Relaxed point defects in NiPtP4 (Pna21)

Each is one defect in a periodic cell, named by the atoms that it adds and removes. Nearby atoms may have rearranged, and its site needn't be the most stable one. Unless it was free, the lattice is the bulk crystal's, which may come from another functional.

P in place of one Pt atom (Ni32P129Pt31, charge -1), relaxed in r2SCAN:
192
Lattice="0 11.1871 -11.1953 0 -11.1871 -11.1953 -11.1965 11.1871 0" pbc="T T T"
P -9.068 9.122 -21.798
P -3.369 3.638 -21.728
P -0.587 -0.727 -20.254
P -6.261 4.781 -20.181
Ni -2.809 4.197 -19.593
Pt -5.604 6.999 -19.581
Pt -8.397 9.786 -19.582
Ni -11.182 12.57 -19.591
P -2.137 2.074 -18.985
P -4.938 3.52 -18.998
P -7.806 7.571 -18.925
P -10.602 9.212 -18.923
P -5.01 0.735 -17.462
P -7.806 4.862 -17.464
P -2.212 4.863 -17.47
P -10.603 11.919 -17.455
P -2.135 -0.813 -17.379
P -10.534 6.407 -17.38
P -4.932 6.413 -17.383
P -7.732 10.372 -17.379
Ni -0.007 -1.397 -16.797
Pt -2.798 1.399 -16.779
Pt -5.594 4.198 -16.785
Ni -8.404 6.992 -16.803
Ni -2.806 6.992 -16.806
Ni -5.604 9.793 -16.801
Pt -8.395 12.586 -16.779
Pt -11.195 15.387 -16.789
P -0.675 -3.524 -16.199
P -3.471 -2.067 -16.201
P -6.267 7.667 -16.202
P -9.069 9.118 -16.201
P -3.467 9.12 -16.202
P -6.191 1.979 -16.125
P -0.592 1.978 -16.127
P -8.99 3.619 -16.124
P -3.392 3.62 -16.13
P -8.991 14.807 -16.133
P -6.189 -0.729 -14.661
P -0.59 -0.727 -14.66
P -8.983 6.325 -14.67
P -3.386 6.328 -14.664
P -6.185 10.46 -14.659
P -0.657 -6.426 -14.551
P -3.462 0.82 -14.58
P -6.249 4.786 -14.589
P -0.659 4.778 -14.588
P -9.059 12.005 -14.58
Pt -0.007 -4.196 -13.991
Pt -2.803 -1.392 -13.986
Ni -5.591 1.401 -14.003
Ni -8.378 4.204 -14.021
Ni -2.79 4.199 -14.005
Pt -5.595 6.998 -13.987
Pt 0 6.994 -13.989
Pt -8.399 9.788 -13.988
Pt -2.8 9.789 -13.984
Ni -11.192 12.587 -13.999
Ni -5.589 12.588 -14.001
Ni -8.39 15.385 -14.003
P -7.72 2.074 -13.405
P -2.133 2.075 -13.399
P -10.48 3.495 -13.411
P -4.931 3.528 -13.403
P -7.73 13.258 -13.4
P -10.53 14.709 -13.401
P -2.207 -3.603 -13.331
P -5.005 -1.972 -13.329
P -7.803 7.57 -13.334
P -2.204 7.573 -13.331
P -10.603 9.209 -13.334
P -5.004 9.214 -13.327
P -2.216 -6.277 -11.883
P -5.007 0.736 -11.867
P -10.616 0.76 -11.863
P -7.837 4.855 -11.868
P -2.209 4.865 -11.868
P -10.607 11.921 -11.861
P -5.002 11.924 -11.864
P -7.803 16.048 -11.864
P -4.93 -4.771 -11.783
P -7.73 -0.814 -11.785
P -2.137 -0.812 -11.78
P -10.51 6.417 -11.806
P -4.936 6.412 -11.783
P -7.73 10.373 -11.785
P -2.137 10.377 -11.781
P -10.529 17.6 -11.786
Ni -2.819 -4.176 -11.198
Ni -5.607 -1.39 -11.203
Ni -0.006 -1.398 -11.206
Pt -8.393 1.396 -11.194
Pt -2.798 1.406 -11.185
P -11.185 4.185 -11.17
Pt -5.6 4.197 -11.183
Ni -8.405 6.997 -11.205
Ni -2.804 6.994 -11.205
Ni -5.603 9.795 -11.203
Ni -0.009 9.796 -11.201
Pt -8.394 12.588 -11.185
Pt -2.792 12.594 -11.186
Pt -11.193 15.385 -11.185
Pt -5.593 15.388 -11.19
Ni -8.403 18.18 -11.205
P -6.269 -3.517 -10.603
P -0.674 -3.544 -10.617
P -3.478 -2.056 -10.595
P -6.268 7.669 -10.602
P -0.668 7.667 -10.605
P -9.066 9.12 -10.606
P -3.471 9.122 -10.601
P -0.597 -9.212 -10.488
P -6.193 1.975 -10.531
P -0.593 1.978 -10.526
P -8.991 3.595 -10.516
P -3.397 3.625 -10.533
P -6.188 13.169 -10.528
P -8.991 14.806 -10.528
P -3.405 -4.854 -9.074
P -6.188 -0.729 -9.063
P -0.589 -0.733 -9.065
P -8.99 6.324 -9.067
P -3.388 6.329 -9.063
P -6.189 10.459 -9.064
P -8.986 17.514 -9.064
P -0.692 -6.41 -8.989
P -9.055 0.808 -8.986
P -3.462 0.822 -8.985
P -6.264 4.78 -8.984
P -0.666 4.782 -8.986
P -9.06 12.003 -8.986
P -3.461 12.009 -8.979
Pt -2.802 -1.389 -8.387
Ni -5.594 1.398 -8.407
Ni -8.388 4.197 -8.407
Ni -2.796 4.201 -8.406
Pt -11.195 6.991 -8.396
Pt -5.599 6.995 -8.389
Pt -0.002 6.996 -8.389
Pt -8.4 9.787 -8.388
Pt -2.801 9.792 -8.386
Ni -11.192 12.587 -8.403
Ni -5.596 12.586 -8.405
Ni -8.394 15.385 -8.405
P -7.73 2.066 -7.803
P -2.135 2.077 -7.802
P -10.533 3.522 -7.832
P -4.936 3.524 -7.802
P -7.733 13.258 -7.802
P -10.536 14.714 -7.799
P -2.211 -3.616 -7.743
P -5.004 -1.972 -7.731
P -7.803 7.57 -7.732
P -2.204 7.575 -7.729
P -10.605 9.206 -7.733
P -5.006 9.213 -7.732
P -5.008 0.735 -6.267
P -7.805 4.862 -6.271
P -2.21 4.86 -6.26
P -10.606 11.917 -6.266
P -2.132 -0.813 -6.185
P -10.531 6.414 -6.191
P -4.931 6.409 -6.186
P -7.734 10.373 -6.184
Ni -0.006 -1.399 -5.606
Pt -2.796 1.401 -5.589
Pt -5.595 4.197 -5.588
Ni -8.403 6.993 -5.606
Ni -2.806 6.993 -5.608
Ni -5.607 9.793 -5.606
Pt -8.394 12.589 -5.587
Pt -11.193 15.378 -5.583
P -0.671 -3.522 -5.01
P -6.268 7.666 -5.007
P -9.068 9.119 -5.003
P -6.191 1.979 -4.929
P -0.594 1.972 -4.93
P -3.392 3.617 -4.929
P -0.591 -0.734 -3.47
P -8.985 6.327 -3.469
P -3.389 6.333 -3.462
P -3.457 0.82 -3.385
P -6.258 4.782 -3.389
P -9.053 12.008 -3.387
Ni -0.001 1.395 -2.812
Ni -2.799 4.191 -2.802
Pt -5.6 7 -2.789
Pt -8.4 9.79 -2.788
P -2.126 2.08 -2.197
P -4.929 3.527 -2.207
P -7.804 7.573 -2.135
P -10.606 9.214 -2.134
